Relaxed crystal structures

K2Ti6O13 (C2/m), relaxed in r2SCAN:
{"group": "C2/m", "cell": {"a": 18.223, "b": 3.759, "c": 17.861, "beta": 109.16}, "sites": [["K", "4i", 0.4192, 0, 0.9279], ["K", "4i", 0.4757, 0, 0.668], ["Ti", "4i", 0.111, 0, 0.9074], ["Ti", "4i", 0.1447, 0, 0.7483], ["Ti", "4i", 0.1647, 0, 0.5868], ["Ti", "4i", 0.1978, 0, 0.4319], ["Ti", "4i", 0.2221, 0, 0.2732], ["Ti", "4i", 0.2544, 0, 0.1115], ["O", "4i", 0.0281, 0, 0.929], ["O", "4i", 0.0665, 0, 0.7838], ["O", "4i", 0.0923, 0, 0.6345], ["O", "4i", 0.1201, 0, 0.4763], ["O", "4i", 0.1462, 0, 0.326], ["O", "4i", 0.1752, 0, 0.1709], ["O", "4i", 0.1843, 0, 0.0192], ["O", "4i", 0.223, 0, 0.8608], ["O", "4i", 0.247, 0, 0.7038], ["O", "4i", 0.2726, 0, 0.5529], ["O", "4i", 0.3021, 0, 0.4018], ["O", "4i", 0.3258, 0, 0.2472], ["O", "4i", 0.3564, 0, 0.0966]]}

K2Ti6O13 (C2/m), relaxed in HSE06:
{"group": "C2/m", "cell": {"a": 18.336, "b": 3.753, "c": 17.845, "beta": 108.62}, "sites": [["K", "4i", 0.4213, 0, 0.9242], ["K", "4i", 0.4771, 0, 0.6703], ["Ti", "4i", 0.1139, 0, 0.9091], ["Ti", "4i", 0.147, 0, 0.7495], ["Ti", "4i", 0.1668, 0, 0.5881], ["Ti", "4i", 0.198, 0, 0.4327], ["Ti", "4i", 0.2219, 0, 0.2737], ["Ti", "4i", 0.2533, 0, 0.1119], ["O", "4i", 0.0312, 0, 0.9289], ["O", "4i", 0.07, 0, 0.7853], ["O", "4i", 0.0957, 0, 0.6365], ["O", "4i", 0.1224, 0, 0.4787], ["O", "4i", 0.1471, 0, 0.3277], ["O", "4i", 0.175, 0, 0.1726], ["O", "4i", 0.1842, 0, 0.0209], ["O", "4i", 0.224, 0, 0.861], ["O", "4i", 0.2479, 0, 0.7039], ["O", "4i", 0.2724, 0, 0.5524], ["O", "4i", 0.3005, 0, 0.4008], ["O", "4i", 0.3235, 0, 0.2462], ["O", "4i", 0.3535, 0, 0.0954]]}

Rb2Ti6O13 (C2/m), relaxed in r2SCAN:
{"group": "C2/m", "cell": {"a": 26.119, "b": 3.773, "c": 17.999, "beta": 132.85}, "sites": [["Rb", "4i", 0.5866, 0, 0.9514], ["Rb", "4i", 0.4803, 0, 0.6313], ["Ti", "4i", 0.1322, 0, 0.8356], ["Ti", "4i", 0.1562, 0, 0.6884], ["Ti", "4i", 0.1835, 0, 0.5502], ["Ti", "4i", 0.1976, 0, 0.3976], ["Ti", "4i", 0.2193, 0, 0.2523], ["Ti", "4i", 0.2508, 0, 0.1154], ["O", "4i", 0.054, 0, 0.8031], ["O", "4i", 0.0896, 0, 0.6884], ["O", "4i", 0.1147, 0, 0.5511], ["O", "4i", 0.1346, 0, 0.413], ["O", "4i", 0.1538, 0, 0.266], ["O", "4i", 0.1765, 0, 0.1232], ["O", "4i", 0.1899, 0, 0.9837], ["O", "4i", 0.2284, 0, 0.8478], ["O", "4i", 0.2531, 0, 0.7097], ["O", "4i", 0.2733, 0, 0.5671], ["O", "4i", 0.2902, 0, 0.4228], ["O", "4i", 0.3134, 0, 0.2843], ["O", "4i", 0.3415, 0, 0.1525]]}

Rb2Ti6O13 (C2/m), relaxed in HSE06:
{"group": "C2/m", "cell": {"a": 26.181, "b": 3.768, "c": 17.937, "beta": 132.52}, "sites": [["Rb", "4i", 0.5868, 0, 0.9527], ["Rb", "4i", 0.4812, 0, 0.6319], ["Ti", "4i", 0.1336, 0, 0.8372], ["Ti", "4i", 0.1574, 0, 0.6897], ["Ti", "4i", 0.1841, 0, 0.5508], ["Ti", "4i", 0.1985, 0, 0.3986], ["Ti", "4i", 0.22, 0, 0.2533], ["Ti", "4i", 0.2507, 0, 0.1154], ["O", "4i", 0.0564, 0, 0.805], ["O", "4i", 0.0917, 0, 0.6902], ["O", "4i", 0.1164, 0, 0.5529], ["O", "4i", 0.1362, 0, 0.4145], ["O", "4i", 0.1554, 0, 0.2679], ["O", "4i", 0.1776, 0, 0.125], ["O", "4i", 0.1903, 0, 0.9849], ["O", "4i", 0.2286, 0, 0.8481], ["O", "4i", 0.2529, 0, 0.7094], ["O", "4i", 0.2729, 0, 0.5669], ["O", "4i", 0.2899, 0, 0.4226], ["O", "4i", 0.3127, 0, 0.2836], ["O", "4i", 0.3402, 0, 0.151]]}

K2Ti6O13 (C2/m), relaxed in HSE06:
{"group": "C2/m", "cell": {"a": 25.795, "b": 3.757, "c": 17.887, "beta": 132.93}, "sites": [["K", "4i", 0.5926, 0, 0.7363], ["K", "4i", 0.4821, 0, 0.833], ["Ti", "4i", 0.1304, 0, 0.9298], ["Ti", "4i", 0.1538, 0, 0.1241], ["Ti", "4i", 0.1821, 0, 0.3176], ["Ti", "4i", 0.1971, 0, 0.4989], ["Ti", "4i", 0.2195, 0, 0.6878], ["Ti", "4i", 0.2517, 0, 0.8871], ["O", "4i", 0.0525, 0, 0.8074], ["O", "4i", 0.0868, 0, 0.9923], ["O", "4i", 0.1123, 0, 0.1803], ["O", "4i", 0.1336, 0, 0.3589], ["O", "4i", 0.1536, 0, 0.5448], ["O", "4i", 0.1764, 0, 0.7324], ["O", "4i", 0.1897, 0, 0.8971], ["O", "4i", 0.2268, 0, 0.1076], ["O", "4i", 0.252, 0, 0.2946], ["O", "4i", 0.2731, 0, 0.4784], ["O", "4i", 0.2908, 0, 0.6573], ["O", "4i", 0.3151, 0, 0.8428], ["O", "4i", 0.3431, 0, 0.0302]]}
